Relaxed structures: Fm-3m Pb(110) on Pbcm PbO(100)

3 cells of Pb(110) on 2 of PbO(100), with [001] along [001]; the film is strained by +4.5% and −4.8% in the plane and +0.8% along its normal. The learned potential PET-MAD placed the film on the substrate, for up to three pairs of terminations. DFT then relaxed up to 6 Å on each side of the interface, with the rest of the substrate held and the rest of the film rigid, and the same atoms of each slab alone.

The interface (O32Pb53), relaxed in r2SCAN+rVV10:
85
Lattice="4.724 0 0 0 11.0045 0 0 0 48" pbc="T T F"
Pb 3.555 2.788 7.034
Pb 1.193 5.42 7.032
Pb 3.555 8.29 7.034
Pb 1.193 10.922 7.032
O 1.194 3.232 7.597
O 3.555 4.978 7.596
O 1.194 8.734 7.597
O 3.555 10.48 7.596
O 1.192 0.485 9.187
O 3.557 2.225 9.189
O 1.192 5.987 9.187
O 3.557 7.727 9.189
Pb 3.558 0.038 9.751
Pb 1.196 2.67 9.755
Pb 3.558 5.541 9.751
Pb 1.196 8.172 9.755
Pb 3.543 2.809 12.963
Pb 1.181 5.444 12.963
Pb 3.543 8.311 12.963
Pb 1.181 10.947 12.963
O 1.181 3.254 13.533
O 3.543 4.999 13.533
O 1.181 8.756 13.533
O 3.543 10.502 13.533
O 1.181 0.503 15.124
O 3.543 2.248 15.124
O 1.181 6.005 15.124
O 3.543 7.751 15.124
Pb 3.543 0.058 15.694
Pb 1.181 2.693 15.694
Pb 3.543 5.56 15.694
Pb 1.181 8.195 15.694
Pb 3.543 2.809 18.878
Pb 1.181 5.444 18.878
Pb 3.543 8.311 18.878
Pb 1.181 10.947 18.878
O 1.181 3.254 19.448
O 3.543 4.999 19.448
O 1.181 8.756 19.448
O 3.543 10.502 19.448
O 1.181 0.503 21.04
O 3.543 2.248 21.04
O 1.181 6.005 21.04
O 3.543 7.751 21.04
Pb 3.543 0.058 21.61
Pb 1.181 2.693 21.61
Pb 3.543 5.56 21.61
Pb 1.181 8.195 21.61
Pb 3.546 2.757 24.827
Pb 1.177 5.385 24.829
Pb 3.548 8.25 24.801
Pb 1.175 10.892 24.798
O 1.182 3.204 25.393
O 3.547 4.936 25.395
O 1.183 8.708 25.359
O 3.546 10.434 25.358
O 1.18 0.439 26.959
O 3.548 2.175 26.978
O 1.179 5.962 26.98
O 3.548 7.698 26.961
Pb 1.191 2.619 27.546
Pb 1.197 8.154 27.522
Pb 3.525 10.987 27.519
Pb 3.531 5.518 27.551
Pb 0.068 0.375 30.807
Pb 0.015 4.024 30.77
Pb 4.692 7.663 30.809
Pb 2.428 2.196 32.245
Pb 2.383 9.521 32.235
Pb 2.327 5.843 32.254
Pb 0.038 0.347 34.101
Pb 0.017 4.01 34.12
Pb 0.001 7.684 34.102
Pb 2.38 2.18 35.866
Pb 2.38 5.848 35.866
Pb 2.38 9.516 35.866
Pb 0.019 0.351 37.643
Pb 0.019 4.019 37.643
Pb 0.019 7.687 37.643
Pb 2.38 2.188 39.47
Pb 2.38 5.856 39.47
Pb 2.38 9.524 39.47
Pb 0.018 0.352 40.961
Pb 0.018 4.021 40.961
Pb 0.018 7.689 40.961

The strained slab of Fm-3m Pb(110) alone (Pb21), relaxed in r2SCAN+rVV10:
21
Lattice="4.724 0 0 0 11.0045 0 0 0 24" pbc="T T F"
Pb 0.023 0.338 6.897
Pb 0.023 4.006 6.897
Pb 0.023 7.674 6.897
Pb 2.385 2.174 8.392
Pb 2.385 5.842 8.392
Pb 2.385 9.51 8.392
Pb 0.022 0.335 10.212
Pb 0.022 4.003 10.212
Pb 0.022 7.671 10.212
Pb 2.383 2.166 12.008
Pb 2.383 5.835 12.008
Pb 2.383 9.503 12.008
Pb 0.022 0.337 13.785
Pb 0.022 4.005 13.785
Pb 0.022 7.673 13.785
Pb 2.383 2.174 15.612
Pb 2.383 5.842 15.612
Pb 2.383 9.51 15.612
Pb 0.021 0.339 17.103
Pb 0.021 4.007 17.103
Pb 0.021 7.675 17.103
